Relaxed point defects in Si11Ge12 (Pm-3n)

Each is one defect in a periodic cell, named by the atoms that it adds and removes. Nearby atoms may have rearranged, and its site needn't be the most stable one. Unless it was free, the lattice is the bulk crystal's, which may come from another functional.

One Ge vacancy (Ge47Si44, charge +2), relaxed in r2SCAN+rVV10:
91
Lattice="10.3555 10.3555 0 10.3555 0 -10.3555 0 10.3555 -10.3555" pbc="T T T"
Si 11.77 12.248 -18.756
Si 18.79 18.754 -18.783
Ge 15.4 14.292 -18.713
Ge 15.515 16.764 -18.722
Si 13.372 13.603 -17.519
Ge 9.134 10.242 -17.441
Ge 11.57 10.234 -17.447
Si 17.424 17.435 -17.442
Ge 18.691 15.51 -16.813
Ge 12.392 15.613 -16.647
Ge 16.701 12.346 -15.586
Ge 14.212 12.359 -15.59
Si 7.761 10.334 -15.496
Si 12.945 10.324 -15.501
Ge 14.301 18.731 -15.509
Ge 16.755 18.71 -15.523
Ge 18.671 15.538 -14.358
Ge 12.363 15.54 -14.203
Si 17.397 13.618 -13.669
Si 7.067 7.087 -13.608
Si 13.634 7.077 -13.611
Si 7.101 13.609 -13.601
Si 13.619 13.601 -13.613
Si 13.622 17.466 -13.58
Ge 9.122 10.344 -13.514
Ge 11.587 10.334 -13.516
Si 10.358 5.235 -13.107
Si 10.356 15.523 -12.895
Si 18.715 12.232 -12.358
Si 8.419 8.425 -12.265
Si 12.286 8.414 -12.273
Si 12.296 12.245 -12.254
Si 8.426 12.258 -12.252
Ge 15.537 14.287 -12.333
Ge 15.524 16.762 -12.317
Si 12.26 18.796 -12.249
Ge 10.36 3.087 -12.126
Ge 10.351 7.149 -11.626
Ge 10.364 13.511 -11.578
Ge 10.347 17.524 -11.566
Ge 7.156 9.123 -10.356
Ge 13.551 9.108 -10.358
Ge 7.095 11.587 -10.358
Ge 13.621 11.571 -10.363
Si 5.154 7.798 -10.343
Si 15.547 7.793 -10.339
Ge 3.14 9.154 -10.323
Ge 17.564 9.161 -10.322
Ge 2.966 11.649 -10.257
Ge 17.74 11.651 -10.254
Si 5.064 12.928 -10.332
Si 15.658 12.924 -10.337
Ge 10.354 7.188 -9.155
Ge 10.361 13.514 -9.121
Ge 10.352 17.497 -9.104
Si 8.399 12.287 -8.464
Si 12.32 12.275 -8.472
Si 8.931 1.897 -8.386
Ge 5.321 3.933 -8.362
Ge 5.194 6.405 -8.376
Si 1.917 8.391 -8.426
Si 12.278 8.445 -8.434
Si 8.434 8.458 -8.444
Si 10.357 15.5 -7.769
Si 10.362 5.544 -7.425
Si 7.338 3.252 -7.163
Ge 9.121 10.388 -7.189
Ge 11.598 10.377 -7.188
Si 3.283 7.068 -7.099
Si 7.074 7.129 -7.083
Si 13.637 7.128 -7.083
Si 7.02 13.623 -7.136
Si 13.704 13.612 -7.139
Ge 2.025 5.142 -6.465
Ge 8.325 5.248 -6.299
Ge 4.021 1.987 -5.231
Ge 6.504 2.012 -5.228
Ge 3.948 8.345 -5.174
Ge 6.405 8.373 -5.158
Si 7.74 10.372 -5.213
Si 12.973 10.365 -5.214
Ge 2.041 5.168 -4.009
Ge 8.353 5.192 -3.849
Si 3.325 3.256 -3.318
Si 7.081 7.117 -3.231
Ge 9.115 10.326 -3.239
Ge 11.597 10.311 -3.238
Si 1.999 1.864 -2.009
Ge 5.181 3.933 -1.972
Ge 5.179 6.409 -1.964
Si 8.442 8.453 -1.891

One Ge vacancy (Ge47Si44, charge -2), relaxed in r2SCAN+rVV10:
91
Lattice="10.3555 10.3555 0 10.3555 0 -10.3555 0 10.3555 -10.3555" pbc="T T T"
Si 11.905 12.163 -18.798
Si 18.81 18.858 -18.767
Ge 15.426 14.271 -18.72
Ge 15.493 16.762 -18.714
Ge 9.162 10.474 -17.536
Si 13.423 13.545 -17.534
Si 17.433 17.471 -17.47
Ge 11.598 10.212 -17.446
Ge 12.196 15.49 -16.817
Ge 18.691 15.539 -16.807
Si 7.783 10.356 -15.56
Ge 14.251 12.343 -15.59
Ge 16.74 12.358 -15.561
Ge 14.26 18.685 -15.556
Ge 16.739 18.731 -15.552
Si 12.955 10.313 -15.5
Ge 12.313 15.505 -14.316
Ge 18.711 15.556 -14.337
Si 17.462 13.628 -13.652
Si 7.072 7.104 -13.641
Si 13.609 7.072 -13.598
Si 7.093 13.615 -13.62
Si 13.624 13.61 -13.635
Si 13.586 17.424 -13.625
Ge 11.594 10.34 -13.513
Ge 9.119 10.358 -13.547
Si 10.341 5.115 -12.971
Si 10.349 15.532 -12.914
Si 18.913 12.355 -12.355
Ge 15.517 16.755 -12.36
Si 8.428 8.438 -12.283
Si 12.248 8.41 -12.261
Si 8.433 12.268 -12.272
Si 12.311 12.254 -12.253
Ge 15.56 14.273 -12.349
Si 12.258 18.788 -12.279
Ge 10.324 7.128 -11.617
Ge 10.372 13.52 -11.585
Ge 10.331 17.537 -11.577
Ge 10.347 3.275 -11.385
Si 5.159 7.764 -10.362
Ge 3.162 9.116 -10.351
Ge 7.162 9.118 -10.364
Ge 7.123 11.592 -10.367
Ge 13.638 11.571 -10.355
Si 15.551 7.814 -10.329
Ge 13.523 9.094 -10.342
Ge 17.555 9.245 -10.309
Ge 3.034 11.599 -10.319
Ge 17.873 11.769 -10.27
Si 5.096 12.911 -10.35
Si 15.699 12.919 -10.33
Ge 10.301 7.025 -9.126
Ge 10.371 13.514 -9.117
Ge 10.336 17.522 -9.107
Si 8.437 8.422 -8.455
Si 12.207 8.375 -8.456
Si 8.414 12.278 -8.455
Si 12.32 12.253 -8.459
Si 9.25 2.377 -8.438
Ge 5.195 6.395 -8.372
Si 1.929 8.376 -8.433
Ge 5.299 3.916 -8.336
Si 10.167 4.917 -7.82
Si 10.355 15.516 -7.772
Ge 11.591 10.332 -7.195
Ge 9.109 10.357 -7.192
Si 7.319 3.301 -7.127
Si 13.543 7.038 -7.102
Si 3.281 7.054 -7.095
Si 7.064 7.144 -7.074
Si 7.042 13.628 -7.13
Si 13.679 13.598 -7.106
Ge 2.009 5.141 -6.425
Ge 8.344 5.296 -6.318
Ge 3.987 1.972 -5.186
Ge 6.476 2.012 -5.24
Ge 3.938 8.333 -5.162
Si 12.947 10.338 -5.192
Si 7.754 10.376 -5.189
Ge 6.395 8.387 -5.149
Ge 1.993 5.16 -3.953
Ge 8.339 5.21 -3.877
Si 3.256 3.24 -3.271
Si 7.076 7.133 -3.219
Ge 9.123 10.372 -3.209
Ge 11.589 10.354 -3.196
Ge 5.167 3.922 -1.986
Ge 5.169 6.414 -1.953
Si 1.829 1.958 -1.92
Si 8.427 8.493 -1.885

One Ge vacancy (Ge47Si44, charge -4), loosely relaxed in r2SCAN+rVV10:
91
Lattice="10.3555 10.3555 0 10.3555 0 -10.3555 0 10.3555 -10.3555" pbc="T T T"
Si 11.942 12.519 -18.882
Si 18.795 18.858 -18.778
Ge 15.504 14.281 -18.704
Ge 15.509 16.766 -18.712
Ge 9.112 10.485 -17.567
Ge 11.604 10.458 -17.564
Si 13.561 13.566 -17.479
Si 17.44 17.474 -17.461
Ge 12.213 15.475 -16.841
Ge 18.708 15.549 -16.775
Si 7.779 10.369 -15.554
Si 12.94 10.356 -15.556
Ge 14.302 12.353 -15.542
Ge 16.778 12.351 -15.516
Ge 14.268 18.692 -15.549
Ge 16.75 18.735 -15.54
Ge 12.337 15.513 -14.332
Ge 18.733 15.55 -14.294
Si 7.085 7.109 -13.626
Si 13.612 7.091 -13.622
Si 7.099 13.625 -13.613
Si 13.625 13.615 -13.615
Si 17.487 13.62 -13.598
Si 13.594 17.433 -13.615
Ge 11.597 10.348 -13.544
Ge 9.119 10.363 -13.541
Si 10.351 5.078 -12.898
Si 10.356 15.536 -12.943
Si 8.443 8.442 -12.267
Si 12.253 8.421 -12.276
Si 8.436 12.277 -12.265
Si 12.287 12.258 -12.259
Ge 15.55 14.295 -12.343
Ge 15.524 16.777 -12.349
Si 12.269 18.799 -12.268
Si 18.896 12.352 -12.237
Ge 10.343 7.133 -11.593
Ge 10.366 13.538 -11.588
Ge 10.345 17.534 -11.585
Ge 10.386 3.265 -11.207
Si 5.157 7.778 -10.353
Ge 3.177 9.153 -10.35
Ge 7.148 11.597 -10.352
Ge 13.578 11.571 -10.352
Si 15.592 12.932 -10.351
Si 15.542 7.785 -10.349
Ge 7.17 9.118 -10.347
Ge 13.524 9.092 -10.349
Ge 17.526 9.186 -10.341
Ge 3.092 11.643 -10.273
Ge 17.651 11.681 -10.271
Si 5.143 12.936 -10.346
Ge 10.331 6.952 -9.097
Ge 10.364 13.531 -9.11
Ge 10.348 17.556 -9.105
Si 8.809 2.208 -8.514
Si 8.466 8.381 -8.46
Si 12.215 8.357 -8.463
Ge 5.218 3.926 -8.35
Ge 5.183 6.407 -8.361
Si 1.906 8.484 -8.427
Si 12.287 12.247 -8.44
Si 8.437 12.261 -8.432
Si 10.337 4.573 -8.129
Si 10.357 15.543 -7.769
Ge 9.115 10.322 -7.182
Ge 11.593 10.307 -7.19
Si 7.167 3.222 -7.125
Si 13.558 7.033 -7.093
Si 3.254 7.106 -7.11
Si 7.123 7.052 -7.087
Si 7.088 13.618 -7.095
Si 13.635 13.604 -7.092
Ge 8.48 5.143 -6.469
Ge 2.002 5.174 -6.415
Ge 3.952 1.979 -5.168
Ge 6.431 2.001 -5.187
Ge 3.943 8.368 -5.185
Ge 6.424 8.35 -5.186
Si 12.936 10.339 -5.177
Si 7.775 10.359 -5.17
Ge 8.372 5.181 -3.974
Ge 1.98 5.17 -3.933
Si 3.249 3.247 -3.251
Si 7.102 7.097 -3.257
Ge 9.118 10.395 -3.163
Ge 11.592 10.377 -3.168
Ge 5.177 3.938 -1.986
Ge 5.175 6.42 -1.989
Si 1.853 1.963 -1.876
Si 8.431 8.465 -1.901

One Ge vacancy (Ge47Si44, charge +1, atomic moments summing to 0.5 μB), relaxed in r2SCAN+rVV10:
91
Lattice="10.3555 10.3555 0 10.3555 0 -10.3555 0 10.3555 -10.3555" pbc="T T T"
Si 11.785 12.236 -18.773
Si 18.789 18.75 -18.793
Ge 15.406 14.286 -18.719
Ge 15.516 16.758 -18.73
Ge 9.133 10.241 -17.455
Ge 11.571 10.23 -17.455
Si 13.379 13.593 -17.53
Si 17.426 17.429 -17.45
Ge 18.692 15.511 -16.803
Ge 12.391 15.605 -16.663
Ge 16.712 12.345 -15.574
Ge 14.221 12.358 -15.595
Si 7.761 10.334 -15.508
Si 12.949 10.324 -15.51
Ge 14.299 18.731 -15.515
Ge 16.756 18.705 -15.53
Ge 18.686 15.534 -14.345
Ge 12.362 15.539 -14.213
Si 17.428 13.611 -13.656
Si 7.075 7.085 -13.616
Si 13.625 7.076 -13.616
Si 7.093 13.609 -13.608
Si 13.626 13.603 -13.619
Si 13.62 17.468 -13.585
Ge 11.589 10.342 -13.525
Ge 9.12 10.354 -13.525
Si 10.355 5.194 -13.067
Si 10.357 15.523 -12.9
Si 8.421 8.436 -12.273
Si 12.281 8.425 -12.278
Si 12.298 12.25 -12.258
Si 8.425 12.263 -12.258
Si 18.798 12.27 -12.346
Ge 15.551 14.28 -12.341
Ge 15.527 16.759 -12.326
Si 12.258 18.804 -12.258
Ge 10.358 3.198 -11.795
Ge 10.349 7.152 -11.661
Ge 10.365 13.512 -11.578
Ge 10.348 17.526 -11.572
Ge 7.156 9.124 -10.361
Ge 13.552 9.11 -10.363
Ge 7.098 11.589 -10.36
Ge 13.619 11.575 -10.363
Si 5.156 7.791 -10.349
Si 15.549 7.788 -10.347
Ge 3.146 9.151 -10.328
Ge 17.559 9.159 -10.333
Ge 2.971 11.639 -10.288
Ge 17.74 11.646 -10.296
Si 5.062 12.918 -10.336
Si 15.659 12.914 -10.341
Ge 10.354 7.192 -9.185
Ge 10.363 13.511 -9.116
Ge 10.351 17.489 -9.111
Si 8.4 12.284 -8.461
Si 12.321 12.271 -8.466
Si 8.922 1.889 -8.412
Ge 5.313 3.925 -8.365
Ge 5.189 6.398 -8.379
Si 1.917 8.385 -8.432
Si 12.277 8.444 -8.439
Si 8.437 8.455 -8.449
Si 10.356 15.498 -7.765
Si 10.363 5.545 -7.453
Si 7.333 3.239 -7.176
Ge 9.119 10.383 -7.184
Ge 11.598 10.371 -7.182
Si 3.279 7.064 -7.099
Si 7.074 7.124 -7.09
Si 13.638 7.124 -7.089
Si 7.022 13.621 -7.13
Si 13.698 13.611 -7.128
Ge 2.02 5.142 -6.449
Ge 8.326 5.238 -6.316
Ge 4.009 1.988 -5.215
Ge 6.496 2.008 -5.233
Ge 3.948 8.344 -5.178
Ge 6.407 8.37 -5.165
Si 7.745 10.368 -5.2
Si 12.965 10.363 -5.196
Ge 2.026 5.165 -3.99
Ge 8.353 5.188 -3.86
Si 3.294 3.25 -3.3
Si 7.081 7.112 -3.237
Ge 9.122 10.342 -3.226
Ge 11.589 10.334 -3.219
Si 1.916 1.909 -1.983
Ge 5.169 3.925 -1.978
Ge 5.172 6.404 -1.972
Si 8.443 8.458 -1.907

One Ge vacancy (Ge47Si44, charge +3, atomic moments summing to 0.4 μB), relaxed in r2SCAN+rVV10:
91
Lattice="10.3555 10.3555 0 10.3555 0 -10.3555 0 10.3555 -10.3555" pbc="T T T"
Si 18.796 18.781 -18.801
Si 12.331 12.18 -18.718
Ge 15.541 14.323 -18.733
Ge 15.545 16.778 -18.726
Ge 9.132 10.3 -17.479
Ge 11.576 10.283 -17.481
Si 13.618 13.661 -17.451
Si 17.447 17.457 -17.438
Ge 18.718 15.534 -16.79
Ge 12.388 15.575 -16.688
Ge 16.759 12.345 -15.556
Si 12.945 10.343 -15.507
Si 7.762 10.357 -15.504
Ge 14.286 12.342 -15.536
Ge 14.295 18.729 -15.526
Ge 16.757 18.727 -15.528
Ge 18.687 15.546 -14.334
Ge 12.354 15.529 -14.236
Si 7.071 7.098 -13.616
Si 13.626 7.085 -13.617
Si 7.106 13.615 -13.594
Si 13.616 13.606 -13.609
Si 17.412 13.632 -13.638
Si 13.616 17.458 -13.605
Ge 11.583 10.342 -13.528
Ge 9.124 10.352 -13.526
Si 10.356 5.224 -13.059
Si 10.357 15.527 -12.914
Si 8.423 8.434 -12.274
Si 12.28 8.425 -12.283
Si 18.704 12.238 -12.304
Si 8.446 12.265 -12.261
Si 12.278 12.253 -12.264
Ge 15.525 14.308 -12.342
Ge 15.523 16.77 -12.337
Si 12.259 18.787 -12.267
Ge 10.357 3.097 -11.999
Ge 10.351 7.163 -11.623
Ge 10.365 13.53 -11.582
Ge 10.345 17.524 -11.58
Si 5.175 7.781 -10.353
Si 15.527 7.776 -10.351
Ge 3.171 9.111 -10.353
Ge 7.167 9.121 -10.358
Ge 13.539 9.109 -10.362
Ge 7.164 11.582 -10.351
Ge 13.554 11.571 -10.356
Si 5.184 12.954 -10.355
Si 15.538 12.952 -10.355
Ge 17.53 9.121 -10.349
Ge 3.191 11.586 -10.337
Ge 17.521 11.592 -10.326
Ge 10.353 7.155 -9.16
Ge 10.361 13.535 -9.123
Ge 10.348 17.512 -9.12
Si 8.392 1.849 -8.36
Ge 5.182 3.963 -8.378
Ge 5.169 6.422 -8.374
Si 1.91 8.41 -8.443
Si 8.437 8.436 -8.448
Si 12.274 8.422 -8.442
Si 8.442 12.271 -8.446
Si 12.281 12.259 -8.449
Si 10.357 15.524 -7.773
Si 10.355 5.385 -7.536
Ge 11.59 10.343 -7.182
Ge 9.13 10.356 -7.182
Si 7.097 3.31 -7.094
Si 3.262 7.09 -7.095
Si 7.072 7.116 -7.092
Si 13.64 7.109 -7.1
Si 7.094 13.621 -7.107
Si 13.632 13.61 -7.11
Ge 2 5.167 -6.443
Ge 8.32 5.215 -6.333
Ge 3.967 1.982 -5.203
Ge 6.433 1.998 -5.174
Ge 3.944 8.362 -5.179
Ge 6.408 8.375 -5.171
Si 7.766 10.363 -5.199
Si 12.946 10.353 -5.2
Ge 2.021 5.172 -3.986
Ge 8.358 5.185 -3.875
Si 3.308 3.269 -3.289
Si 7.083 7.112 -3.253
Ge 9.12 10.342 -3.207
Ge 11.593 10.328 -3.207
Si 2.005 1.872 -1.955
Ge 5.192 3.953 -1.985
Ge 5.176 6.416 -1.983
Si 8.44 8.448 -1.906

One Ge vacancy (Ge47Si44, charge -1, atomic moments summing to 0.4 μB), loosely relaxed in r2SCAN+rVV10:
91
Lattice="10.3555 10.3555 0 10.3555 0 -10.3555 0 10.3555 -10.3555" pbc="T T T"
Si 12.352 12.192 -18.831
Si 18.818 18.927 -18.785
Ge 15.55 14.304 -18.739
Ge 15.532 16.784 -18.717
Ge 9.175 10.581 -17.567
Ge 11.626 10.336 -17.515
Si 13.638 13.582 -17.476
Si 17.471 17.507 -17.471
Ge 12.228 15.41 -16.818
Ge 18.717 15.563 -16.8
Si 7.778 10.401 -15.572
Ge 14.27 18.673 -15.568
Ge 16.756 18.749 -15.556
Si 12.956 10.35 -15.518
Ge 14.322 12.337 -15.536
Ge 16.794 12.354 -15.545
Ge 12.313 15.493 -14.316
Ge 18.726 15.552 -14.33
Si 7.083 7.105 -13.651
Si 13.598 7.083 -13.604
Ge 9.118 10.357 -13.562
Si 7.088 13.618 -13.592
Si 13.629 13.605 -13.62
Si 17.478 13.631 -13.633
Si 13.592 17.416 -13.636
Ge 11.59 10.343 -13.533
Si 10.349 5.082 -12.951
Si 10.351 15.535 -12.907
Ge 15.559 14.282 -12.353
Ge 15.528 16.753 -12.373
Si 8.433 8.434 -12.291
Si 12.234 8.412 -12.268
Si 8.446 12.265 -12.272
Si 12.299 12.25 -12.258
Si 18.912 12.349 -12.322
Si 12.261 18.777 -12.291
Ge 10.32 7.106 -11.632
Ge 10.373 13.523 -11.584
Ge 10.33 17.55 -11.575
Ge 10.402 3.214 -11.375
Si 5.176 7.75 -10.373
Ge 3.192 9.097 -10.379
Ge 7.179 9.1 -10.361
Ge 3.205 11.562 -10.436
Ge 7.174 11.574 -10.354
Si 5.188 12.931 -10.367
Si 15.539 7.826 -10.332
Ge 13.492 9.078 -10.335
Ge 17.532 9.263 -10.323
Ge 13.59 11.557 -10.349
Ge 17.74 11.788 -10.301
Si 15.607 12.943 -10.335
Ge 10.278 6.905 -9.148
Ge 10.37 13.526 -9.118
Ge 10.339 17.567 -9.106
Si 12.184 8.299 -8.455
Si 8.45 8.366 -8.457
Si 12.279 12.226 -8.452
Si 8.789 2.429 -8.379
Ge 5.157 3.948 -8.354
Ge 5.16 6.414 -8.369
Si 1.93 8.433 -8.446
Si 8.45 12.256 -8.438
Si 10.357 15.544 -7.787
Si 10.105 4.767 -7.748
Ge 9.119 10.312 -7.196
Ge 11.583 10.28 -7.208
Si 13.55 6.997 -7.106
Si 3.253 7.087 -7.092
Si 7.046 7.135 -7.07
Si 7.108 13.626 -7.111
Si 13.6 13.591 -7.093
Si 7.065 3.347 -7.042
Ge 1.986 5.166 -6.419
Ge 8.268 5.255 -6.288
Ge 3.939 1.963 -5.184
Ge 6.405 2.001 -5.169
Ge 3.925 8.356 -5.166
Ge 6.387 8.391 -5.15
Si 12.935 10.311 -5.208
Si 7.775 10.36 -5.187
Ge 1.986 5.166 -3.951
Ge 8.332 5.21 -3.851
Si 3.261 3.253 -3.279
Si 7.066 7.139 -3.217
Ge 11.591 10.336 -3.209
Ge 9.127 10.374 -3.198
Ge 5.167 3.947 -1.987
Ge 5.157 6.43 -1.958
Si 1.875 1.927 -1.947
Si 8.42 8.498 -1.886

One Ge vacancy (Ge47Si44, charge -3, atomic moments summing to 0.5 μB), loosely relaxed in r2SCAN+rVV10:
91
Lattice="10.3555 10.3555 0 10.3555 0 -10.3555 0 10.3555 -10.3555" pbc="T T T"
Si 11.924 12.268 -18.824
Si 18.803 18.867 -18.776
Ge 15.447 14.271 -18.712
Ge 15.501 16.76 -18.713
Ge 9.143 10.506 -17.57
Ge 11.603 10.286 -17.484
Si 13.468 13.545 -17.513
Si 17.438 17.477 -17.47
Ge 12.22 15.487 -16.814
Ge 18.694 15.545 -16.794
Si 7.789 10.363 -15.571
Ge 14.271 12.346 -15.567
Ge 14.265 18.69 -15.551
Ge 16.746 18.737 -15.551
Si 12.952 10.325 -15.518
Ge 16.754 12.356 -15.541
Ge 12.325 15.508 -14.314
Ge 18.716 15.551 -14.319
Si 7.076 7.107 -13.639
Si 13.605 7.073 -13.605
Si 7.094 13.615 -13.623
Si 13.624 13.609 -13.623
Si 17.469 13.622 -13.626
Si 13.591 17.428 -13.62
Ge 11.594 10.341 -13.525
Ge 9.117 10.361 -13.55
Si 10.343 5.1 -12.943
Si 10.353 15.531 -12.925
Ge 15.521 16.764 -12.357
Si 8.434 8.441 -12.281
Si 12.248 8.412 -12.265
Si 8.433 12.271 -12.272
Si 12.298 12.254 -12.254
Si 18.878 12.334 -12.293
Ge 15.553 14.282 -12.343
Si 12.26 18.789 -12.275
Ge 10.328 7.129 -11.606
Ge 10.368 13.525 -11.586
Ge 10.336 17.532 -11.581
Ge 10.351 3.255 -11.334
Si 5.158 7.769 -10.361
Ge 3.167 9.127 -10.351
Ge 7.162 9.12 -10.363
Ge 7.131 11.595 -10.363
Ge 13.612 11.571 -10.353
Si 15.547 7.795 -10.338
Ge 13.524 9.092 -10.345
Ge 17.535 9.22 -10.329
Ge 3.057 11.609 -10.303
Si 5.111 12.918 -10.348
Si 15.656 12.916 -10.344
Ge 17.784 11.732 -10.222
Ge 10.307 7.022 -9.109
Ge 10.368 13.521 -9.114
Ge 10.336 17.536 -9.107
Si 9.2 2.375 -8.517
Si 8.438 8.417 -8.455
Si 12.213 8.372 -8.455
Si 12.306 12.252 -8.45
Ge 5.188 6.395 -8.373
Si 1.922 8.408 -8.431
Si 8.42 12.275 -8.447
Ge 5.281 3.912 -8.346
Si 10.224 4.87 -7.87
Si 10.352 15.527 -7.772
Si 7.298 3.248 -7.163
Ge 9.109 10.349 -7.185
Ge 11.59 10.325 -7.191
Si 13.554 7.039 -7.098
Si 3.272 7.067 -7.102
Si 7.076 7.118 -7.08
Si 7.055 13.626 -7.116
Si 13.669 13.6 -7.104
Ge 2.005 5.148 -6.425
Ge 8.366 5.244 -6.365
Ge 3.978 1.974 -5.182
Ge 6.468 2.012 -5.237
Ge 3.936 8.339 -5.169
Ge 6.4 8.375 -5.161
Si 12.942 10.34 -5.186
Si 7.759 10.37 -5.178
Ge 1.985 5.159 -3.948
Ge 8.349 5.198 -3.91
Si 3.252 3.238 -3.265
Si 7.082 7.117 -3.234
Ge 9.115 10.377 -3.187
Ge 11.586 10.358 -3.187
Ge 5.17 3.922 -1.989
Ge 5.167 6.41 -1.968
Si 1.838 1.952 -1.904
Si 8.426 8.475 -1.89

One Si vacancy (Ge48Si43, charge +2), relaxed in r2SCAN+rVV10:
91
Lattice="10.3555 10.3555 0 10.3555 0 -10.3555 0 10.3555 -10.3555" pbc="T T T"
Ge 15.56 14.328 -18.751
Si 18.774 18.8 -18.77
Ge 15.523 16.791 -18.728
Si 12.256 12.195 -18.615
Ge 9.043 10.362 -17.48
Si 13.62 13.707 -17.49
Si 17.428 17.453 -17.434
Ge 11.502 10.347 -17.125
Ge 12.32 15.592 -16.771
Ge 18.729 15.554 -16.767
Si 7.654 10.367 -15.534
Ge 16.924 12.367 -15.532
Ge 14.525 12.733 -15.536
Ge 14.255 18.72 -15.533
Ge 16.707 18.709 -15.532
Ge 12.319 15.59 -14.297
Ge 18.727 15.553 -14.297
Ge 11.503 10.344 -13.943
Si 13.602 6.994 -13.578
Si 7.071 7.096 -13.629
Ge 9.044 10.36 -13.588
Si 7.089 13.624 -13.626
Si 17.489 13.637 -13.58
Si 13.621 13.708 -13.581
Si 13.602 17.48 -13.588
Si 10.349 5.167 -12.922
Si 10.346 15.545 -12.925
Si 12.243 8.499 -12.451
Si 12.258 12.196 -12.456
Si 8.416 8.445 -12.295
Si 8.431 12.276 -12.296
Ge 15.56 14.329 -12.316
Ge 15.522 16.792 -12.337
Si 18.817 12.275 -12.237
Si 12.271 18.802 -12.205
Ge 10.358 7.204 -11.652
Ge 10.376 13.507 -11.658
Ge 10.376 3.185 -11.535
Ge 10.356 17.526 -11.535
Ge 13.511 9.121 -10.465
Ge 13.523 11.577 -10.47
Si 15.512 7.786 -10.368
Ge 7.159 9.133 -10.373
Ge 7.167 11.592 -10.37
Si 15.528 12.922 -10.371
Si 5.156 7.788 -10.342
Ge 17.515 9.132 -10.336
Ge 17.522 11.592 -10.341
Si 5.172 12.922 -10.342
Ge 3.156 9.122 -10.246
Ge 3.166 11.577 -10.244
Ge 10.359 7.171 -9.177
Ge 10.377 13.542 -9.177
Ge 10.376 3.153 -9.056
Ge 10.361 17.56 -9.059
Si 8.45 8.449 -8.478
Si 12.274 8.448 -8.507
Si 8.462 12.277 -8.475
Si 12.285 12.253 -8.515
Si 8.431 1.922 -8.417
Ge 5.182 3.922 -8.376
Ge 5.189 6.387 -8.392
Si 1.89 8.501 -8.26
Si 10.347 5.19 -7.787
Si 10.351 15.524 -7.788
Ge 9.157 10.362 -7.218
Ge 11.614 10.352 -7.21
Si 7.087 3.271 -7.085
Si 3.249 6.995 -7.134
Si 7.115 7.09 -7.125
Si 13.603 7.126 -7.124
Si 7.134 13.639 -7.131
Si 13.617 13.574 -7.119
Ge 1.967 5.103 -6.416
Ge 8.369 5.179 -6.413
Ge 3.919 1.985 -5.179
Ge 6.369 2.014 -5.178
Ge 4.127 8.007 -5.177
Ge 6.54 8.366 -5.177
Si 7.878 10.362 -5.178
Si 12.917 10.35 -5.179
Ge 1.965 5.102 -3.941
Ge 8.368 5.178 -3.942
Si 3.259 3.218 -3.239
Si 7.113 7.089 -3.231
Ge 9.155 10.36 -3.138
Ge 11.613 10.35 -3.146
Ge 5.181 3.92 -1.982
Ge 5.188 6.385 -1.964
Si 8.448 8.448 -1.877
Si 1.928 1.897 -1.844

One Si vacancy (Ge48Si43, charge -2, atomic moments summing to 1.1 μB), loosely relaxed in r2SCAN+rVV10:
91
Lattice="10.3555 10.3555 0 10.3555 0 -10.3555 0 10.3555 -10.3555" pbc="T T T"
Si 18.762 18.802 -18.791
Si 12.24 12.185 -18.68
Ge 15.536 14.266 -18.682
Ge 15.517 16.746 -18.732
Ge 9.075 10.361 -17.519
Si 13.666 13.492 -17.364
Si 17.426 17.442 -17.449
Ge 11.538 10.345 -17.188
Ge 12.376 15.461 -16.769
Ge 18.737 15.549 -16.771
Si 7.701 10.363 -15.532
Ge 14.363 11.985 -15.537
Ge 16.821 12.351 -15.535
Ge 14.263 18.691 -15.533
Ge 16.729 18.704 -15.531
Ge 12.376 15.458 -14.3
Ge 18.736 15.547 -14.295
Ge 11.535 10.343 -13.884
Si 13.647 7.206 -13.692
Si 13.664 13.488 -13.707
Si 7.069 7.084 -13.614
Si 7.082 13.634 -13.612
Si 17.489 13.619 -13.617
Si 13.599 17.413 -13.607
Ge 9.074 10.358 -13.546
Si 10.376 5.197 -12.941
Si 10.376 15.515 -12.944
Si 12.225 8.514 -12.385
Si 12.239 12.182 -12.391
Ge 15.534 14.263 -12.387
Si 8.405 8.444 -12.272
Si 8.414 12.275 -12.278
Si 18.819 12.283 -12.26
Ge 15.514 16.744 -12.333
Si 12.279 18.78 -12.249
Ge 10.375 3.202 -11.569
Ge 10.353 7.203 -11.619
Ge 10.368 13.504 -11.624
Ge 10.361 17.513 -11.572
Si 15.509 7.768 -10.371
Ge 13.511 9.115 -10.417
Ge 17.51 9.127 -10.36
Ge 13.519 11.584 -10.421
Ge 17.515 11.6 -10.362
Si 15.521 12.946 -10.375
Si 5.153 7.768 -10.339
Ge 3.155 9.116 -10.295
Ge 7.154 9.126 -10.348
Ge 3.162 11.585 -10.295
Ge 7.158 11.6 -10.349
Si 5.166 12.947 -10.338
Ge 10.37 3.152 -9.09
Ge 10.362 7.159 -9.139
Ge 10.377 13.559 -9.144
Ge 10.354 17.56 -9.092
Si 8.455 8.447 -8.451
Si 12.281 8.425 -8.463
Si 8.466 12.285 -8.453
Si 12.29 12.279 -8.472
Si 8.417 1.922 -8.433
Ge 5.175 3.969 -8.381
Ge 5.167 6.45 -8.327
Si 1.872 8.513 -8.326
Si 10.377 5.162 -7.768
Si 10.378 15.554 -7.771
Ge 9.156 10.366 -7.19
Ge 11.62 10.354 -7.196
Si 7.083 3.282 -7.1
Si 7.119 7.108 -7.088
Si 13.6 7.06 -7.105
Si 7.134 13.622 -7.096
Si 13.616 13.643 -7.107
Si 3.293 7.209 -7.018
Ge 2.023 5.237 -6.416
Ge 8.379 5.182 -6.413
Ge 3.922 2.018 -5.18
Ge 6.387 2.014 -5.179
Ge 6.456 8.384 -5.176
Ge 3.988 8.703 -5.176
Si 7.835 10.37 -5.177
Si 12.946 10.352 -5.179
Ge 2.021 5.236 -3.943
Ge 8.377 5.18 -3.939
Si 3.259 3.288 -3.253
Si 7.117 7.107 -3.265
Ge 9.154 10.363 -3.166
Ge 11.619 10.352 -3.161
Ge 5.174 3.967 -1.977
Ge 5.166 6.447 -2.028
Si 1.933 1.923 -1.888
Si 8.455 8.445 -1.901
